Relaxed structures from a DFT study of the aqueous equilibrium [TiCl(OH)(H2O)4]²⁺ ⇌ [TiOCl(H2O)4]⁺ + H⁺

They can include metastable forms and fragments. Learned potentials proposed many of the starting structures.

A dissolved species (1 Cl, 9 H, 5 O and 1 Ti atoms, charge +2, singlet), relaxed in B3LYP-D4 in a continuum of water:
16
pbc="F F F"
Ti -0.002 0.366 0.537
Cl 0.58 0.128 2.704
O 0.68 -1.616 0.295
O 1.846 0.918 -0.102
O -0.366 0.093 -1.54
O -0.609 1.979 0.525
O -1.854 -0.449 0.728
H 0.958 -2.225 0.999
H 0.605 -2.123 -0.53
H 2.501 0.275 -0.426
H 2.008 1.775 -0.536
H 0.394 -0.015 -2.138
H -1.037 -0.557 -1.818
H -1.016 2.799 0.198
H -2.026 -1.397 0.587
H -2.663 0.049 0.517

A dissolved species (1 Cl, 11 H, 6 O and 1 Ti atoms, charge +2, singlet), relaxed in B3LYP-D4 in a continuum of water:
19
pbc="F F F"
Ti 0.495 -0.031 0.389
Cl 1.95 1.128 1.852
O 0.208 -0.637 -1.727
O 1.251 -1.596 0.59
O -0.746 1.549 -0.206
O 1.876 0.93 -0.878
O -1.404 -1.168 0.305
O -0.584 0.145 2.188
H 0.229 -1.6 -1.863
H -0.624 -0.332 -2.13
H 1.137 -2.509 0.271
H -1.673 1.594 0.086
H -0.71 1.903 -1.111
H 1.67 0.931 -1.83
H 2.284 1.779 -0.639
H -2.084 -0.788 -0.279
H -1.291 -2.088 0.013
H -1.526 -0.098 2.169
H -0.457 0.89 2.8

A dissolved species with 12 outer waters (1 Cl, 33 H, 17 O and 1 Ti atoms, charge +2, singlet), relaxed in B3LYP-D4 in a continuum of water:
52
pbc="F F F"
Ti -0.525 1.286 1.512
Cl -0.76 1.996 3.681
O 0.45 -0.519 2.23
O 1.372 1.94 1.278
O -0.173 0.294 -0.422
O -1.193 2.626 0.67
O -2.139 0.104 1.476
H 1.438 -0.538 2.106
H 0.085 -1.354 1.872
H 2.118 1.275 1.403
H 1.566 2.483 0.455
H 0.66 0.472 -0.95
H -0.236 -0.674 -0.37
H -1.126 3.107 -0.265
H -1.974 -0.876 1.431
H -2.867 0.338 0.778
O 3.201 -1.428 -0.654
H 3.983 -1.915 -0.956
H 2.472 -2.097 -0.558
O -0.883 3.634 -1.591
H 0.098 3.537 -1.599
H -1.235 2.877 -2.113
O -3.891 0.703 -0.275
H -3.356 0.909 -1.076
H -4.381 -0.121 -0.497
O -2.037 1.213 -2.288
H -1.361 0.777 -1.722
H -2.051 0.712 -3.118
O -5.055 -1.745 -0.893
H -5.687 -1.802 -1.628
H -5.477 -2.22 -0.158
O -1.269 -2.433 1.075
H -1.611 -3.178 1.592
H -1.712 -2.482 0.179
O 3.002 -0.054 1.676
H 3.776 -0.079 2.291
H 3.234 -0.563 0.86
O -2.375 -2.346 -1.355
H -2.022 -1.53 -1.743
H -3.337 -2.169 -1.238
O 1.994 0.606 -1.929
H 1.81 0.378 -2.853
H 2.553 -0.13 -1.566
O 1.791 3.141 -1.037
H 2.036 2.297 -1.49
H 2.537 3.748 -1.158
O 5.07 -0.056 3.451
H 5.895 0.31 3.093
H 5.315 -0.94 3.768
O 1.144 -3.175 -0.361
H 0.381 -2.926 0.2
H 0.751 -3.412 -1.215

A dissolved species with 12 outer waters (1 Cl, 33 H, 17 O and 1 Ti atoms, charge +2, singlet), relaxed in B3LYP-D4 in a continuum of water:
52
pbc="F F F"
Ti -0.436 0.678 1.275
Cl -0.846 1.198 3.477
O 0.448 -1.079 1.936
O 1.444 1.392 1.227
O 0.023 -0.015 -0.598
O -1.145 2.127 0.539
O -2.079 -0.506 1.066
H 0.952 -1.182 2.795
H 0.744 -1.802 1.317
H 2.211 0.749 1.261
H 1.646 2.066 0.493
H 0.904 -0.38 -0.892
H -0.708 -0.312 -1.215
H -0.999 2.472 -0.399
H -1.907 -1.42 0.704
H -2.845 -0.146 0.518
O 1.943 -1.468 4.081
H 1.526 -2.015 4.763
H 2.534 -2.074 3.581
O -3.969 0.403 -0.517
H -4.844 -0.006 -0.423
H -4.068 1.349 -0.229
O -1.979 -0.675 -2.192
H -1.759 -0.067 -2.934
H -2.742 -0.26 -1.733
O 3.53 -0.264 1.103
H 4.404 0.123 1.261
H 3.537 -1.156 1.53
O 2.373 -1.035 -1.241
H 2.806 -0.845 -2.087
H 2.967 -0.697 -0.528
O -1.146 1.3 -3.952
H -0.36 1.082 -4.479
H -1.787 1.651 -4.592
O 3.287 -2.818 2.106
H 4.012 -3.459 2.064
H 2.584 -3.159 1.516
O 1.13 -3.046 0.244
H 1.568 -2.525 -0.461
H 0.192 -3.136 -0.037
O -1.6 -2.786 -0.297
H -1.743 -2.334 -1.153
H -2.241 -3.514 -0.274
O 1.888 3.092 -0.684
H 2.587 2.782 -1.28
H 1.062 3.089 -1.222
O -0.61 3.019 -1.867
H -0.801 2.419 -2.63
H -0.996 3.878 -2.098
O -3.859 2.887 0.536
H -3.938 3.658 -0.047
H -2.894 2.767 0.668

A dissolved species (1 Cl, 8 H, 5 O and 1 Ti atoms, charge +1, singlet), relaxed in B3LYP-D4 in a continuum of water:
15
pbc="F F F"
Ti 0.336 -0.692 0.367
Cl 1.239 -0.452 2.504
O -1.604 -0.877 1.141
O -0.637 -0.233 -1.493
O 0.575 -2.256 0.004
O 2.07 0.038 -0.555
O -0.149 1.656 0.574
H -2.199 -1.543 0.758
H -2.129 -0.069 1.276
H -1.046 -0.981 -1.96
H -1.27 0.503 -1.546
H 2.146 0.991 -0.738
H 2.433 -0.433 -1.324
H 0.389 2.144 1.217
H -0.154 2.205 -0.227

A dissolved species (1 Cl, 6 H, 4 O and 1 Ti atoms, charge +1, singlet), relaxed in B3LYP-D4 in a continuum of water:
12
pbc="F F F"
Ti -0.502 -0.384 -0.236
Cl -0.538 -2.351 -1.427
O 0.995 0.871 0.529
O -0.191 -1.364 1.563
O -2.003 0.129 0.067
O -0.177 0.752 -1.937
H 1.156 0.928 1.487
H 1.144 1.757 0.156
H -0.65 -1.072 2.37
H 0.685 -1.695 1.829
H -0.615 1.615 -2.039
H 0.696 0.814 -2.362

A dissolved species (1 Cl, 8 H, 5 O and 1 Ti atoms, charge +1, singlet), relaxed in B3LYP-D4 in a continuum of water:
15
pbc="F F F"
Ti 0.632 0.256 0.343
Cl 0.178 1.112 2.446
O -1.253 1.199 -0.2
O -0.754 -1.393 0.675
O 0.376 -0.511 -1.634
O 1.579 1.604 -0.359
O 1.933 -0.886 0.771
H -0.504 -2.067 1.329
H 1.918 -1.754 1.208
H -1.895 1.443 0.488
H -1.698 -1.209 0.811
H -0.321 -1.174 -1.781
H -1.767 0.843 -0.944
H 0.326 0.124 -2.368
H 1.251 2.414 -0.786

A dissolved species (1 Cl, 8 H, 5 O and 1 Ti atoms, charge +1, singlet), relaxed in B3LYP-D4 in a continuum of water:
15
pbc="F F F"
Ti 0.65 0.225 0.398
Cl 0.367 1.069 2.537
O -1.207 1.287 0.002
O -0.787 -1.348 0.804
O 0.257 -0.454 -1.592
O 1.638 1.525 -0.339
O 1.91 -0.99 0.744
H -1.718 -1.237 0.551
H 1.872 -1.846 1.202
H -1.804 1.518 0.733
H -0.545 -2.264 0.584
H -0.529 -0.997 -1.776
H -1.77 0.998 -0.736
H 0.334 0.188 -2.317
H 1.333 2.326 -0.795

A dissolved species with 12 outer waters (1 Cl, 32 H, 17 O and 1 Ti atoms, charge +1, singlet), relaxed in B3LYP-D4 in a continuum of water:
51
pbc="F F F"
Ti -0.556 -1.073 1.877
Cl -0.36 -0.04 3.98
O -2.462 -1.769 2.323
O -1.15 -1.286 -0.104
O 0.166 -2.533 2.059
O 1.079 -0.071 1.157
O -1.757 1.099 1.249
H -2.669 -2.63 1.853
H -3.219 -1.137 2.167
H -1.073 -2.162 -0.574
H -1.08 -0.538 -0.739
H 1.178 0.927 1.08
H 1.596 -0.493 0.413
H -1.442 1.928 1.692
H -1.622 1.246 0.291
O -4.219 0.192 1.902
H -3.421 0.687 1.587
H -4.783 0.087 1.12
O 1.549 -3.801 0.01
H 1.934 -2.983 -0.376
H 1.142 -3.473 0.843
O 0.722 2.995 -1.658
H 0.455 3.891 -1.915
H 1.359 2.682 -2.355
O 2.307 1.859 -3.531
H 1.883 0.973 -3.445
H 3.228 1.728 -3.26
O 1.431 2.516 0.925
H 2.368 2.765 1.112
H 1.253 2.753 -0.018
O -0.938 -3.746 -1.024
H 0.012 -3.899 -0.769
H -1.025 -3.994 -1.957
O -2.796 -4.074 1.043
H -2.194 -4.04 0.265
H -3.679 -4.237 0.676
O 2.336 -1.27 -0.865
H 1.844 -1.008 -1.685
H 3.262 -1.029 -1.02
O -0.714 3.364 2.356
H 0.136 3.192 1.878
H -1.066 4.178 1.965
O -1.107 1.009 -1.567
H -0.498 1.795 -1.608
H -1.875 1.231 -2.114
O 4.025 3.137 1.562
H 4.304 4.031 1.308
H 4.667 2.55 1.131
O 0.864 -0.436 -2.994
H 0.066 -0.021 -2.597
H 0.54 -1.071 -3.651

A dissolved species with 12 outer waters (1 Cl, 32 H, 17 O and 1 Ti atoms, charge +1, singlet), relaxed in B3LYP-D4 in a continuum of water:
51
pbc="F F F"
Ti 0.85 -0.744 1.288
Cl 2.024 -0.753 3.307
O -0.902 -1.38 2.183
O -0.524 -0.177 -0.315
O 1.301 -2.178 0.611
O 2.121 0.451 0.277
O 0.109 1.498 2.168
H -1.554 -1.772 1.543
H -1.413 -0.699 2.727
H -0.156 -0.407 -1.212
H -1.345 -0.738 -0.251
H 1.922 1.428 0.162
H 2.45 0.123 -0.62
H 0.877 2.079 2.395
H -0.381 1.997 1.491
O 2.898 -0.411 -2.071
H 2.021 -0.693 -2.423
H 3.324 -1.249 -1.767
O 1.64 2.991 -0.29
H 0.666 2.967 -0.404
H 2.045 2.907 -1.188
O -2.112 0.562 3.479
H -1.298 1.083 3.303
H -2.714 0.864 2.756
O -5.02 -1.867 -0.528
H -5.561 -1.704 0.26
H -5.221 -1.123 -1.119
O -2.366 -2.061 0.062
H -3.326 -2.033 -0.172
H -1.919 -2.735 -0.492
O 3.661 -2.715 -0.79
H 2.839 -2.633 -0.257
H 3.565 -3.549 -1.274
O -0.315 -3.405 -1.289
H -0.089 -4.326 -1.488
H 0.303 -3.122 -0.575
O -1.194 2.462 -0.242
H -1.619 2.867 -1.013
H -1.008 1.524 -0.483
O -3.489 1.448 1.235
H -3.76 0.682 0.704
H -2.741 1.841 0.737
O 2.997 2.385 -2.589
H 3.057 1.41 -2.494
H 2.582 2.528 -3.453
O 0.33 -1.144 -2.677
H -0.176 -0.956 -3.482
H 0.088 -2.06 -2.397
O 2.261 3.177 2.412
H 2.082 4.042 2.81
H 2.189 3.316 1.443

A dissolved species with 12 outer waters (1 Cl, 32 H, 17 O and 1 Ti atoms, charge +1, singlet), relaxed in B3LYP-D4 in a continuum of water:
51
pbc="F F F"
Ti 0.716 1.149 0.601
Cl 0.408 1.964 2.783
O -1.278 1.767 0.33
O -0.263 -0.726 1.204
O 0.417 0.222 -1.256
O 1.378 2.562 -0.267
O 2.28 0.297 1.004
H 0.436 -1.364 1.525
H 2.281 -0.468 1.63
H -2.01 1.476 0.949
H -0.779 -1.183 0.489
H -0.32 -0.427 -1.367
H -1.667 1.769 -0.579
H 0.588 0.685 -2.118
H 0.898 3.106 -0.964
O 3.345 -3.475 0.575
H 3.417 -2.725 -0.059
H 2.949 -4.197 0.063
O -1.902 -1.054 3.4
H -2.428 -1.842 3.195
H -1.322 -0.927 2.612
O -2.575 1.77 -2.063
H -2.088 1.481 -2.851
H -2.995 2.608 -2.314
O 3.475 1.683 -2.093
H 3.646 0.753 -1.845
H 2.921 2.022 -1.361
O 3.408 -1.136 -1.067
H 2.985 -0.607 -0.349
H 2.678 -1.335 -1.674
O 1.129 1.542 -3.471
H 2.077 1.581 -3.182
H 1.119 1.138 -4.352
O 0.365 -2.362 4.63
H -0.46 -1.933 4.313
H 0.088 -3.239 4.936
O 0.13 3.795 -2.253
H 0.379 3.074 -2.877
H -0.822 3.675 -2.11
O -3.334 0.906 1.779
H -2.993 0.243 2.414
H -3.694 0.39 1.025
O -3.918 -0.24 -0.714
H -3.617 0.509 -1.279
H -4.764 -0.534 -1.084
O 1.758 -2.025 2.285
H 1.407 -2.338 3.15
H 2.26 -2.736 1.824
O -1.578 -1.578 -0.96
H -2.505 -1.229 -0.919
H -1.626 -2.488 -1.287

A dissolved species with 12 outer waters (1 Cl, 32 H, 17 O and 1 Ti atoms, charge +1, singlet), relaxed in B3LYP-D4 in a continuum of water:
51
pbc="F F F"
Ti 1.213 1.768 -0.676
Cl 1.013 3.407 1.059
O -0.812 2.35 -1.114
O 0.176 0.351 0.452
O 0.806 0.459 -2.204
O 1.956 2.856 -1.902
O 2.712 0.985 -0.017
H 0.726 -0.193 1.07
H 2.698 0.379 0.757
H -1.217 2.968 -0.485
H -0.755 0.416 0.805
H 0.278 -0.371 -2.044
H -1.493 1.62 -1.268
H 1.544 0.263 -2.86
H 1.617 3.238 -2.726
O 1.986 -0.795 2.065
H 1.425 -0.695 2.881
H 2.141 -1.746 1.962
O -1.078 -3.216 -4.067
H -0.291 -3.742 -4.282
H -1.79 -3.87 -3.979
O 0.62 -0.572 6.718
H 1.562 -0.653 6.936
H 0.21 -1.354 7.12
O -0.778 -1.653 -1.865
H -0.616 -2.215 -1.092
H -0.876 -2.264 -2.64
O 0.159 -0.411 3.995
H 0.324 -0.461 4.965
H -0.205 0.491 3.813
O 2.821 0.037 -3.832
H 2.873 -0.873 -4.16
H 3.578 0.134 -3.197
O -2.336 0.4 1.343
H -2.334 -0.495 1.758
H -2.69 0.32 0.43
O 4.688 0.502 -1.906
H 5.227 -0.256 -1.633
H 4.054 0.649 -1.166
O -1.875 -1.872 2.817
H -1.472 -2.589 2.305
H -1.12 -1.437 3.286
O -0.987 1.978 3.226
H -0.332 2.441 2.668
H -1.586 1.558 2.573
O -2.564 0.401 -1.396
H -3.261 0.497 -2.089
H -2.03 -0.394 -1.631
O -4.532 0.772 -3.278
H -5.183 0.053 -3.309
H -4.193 0.832 -4.185
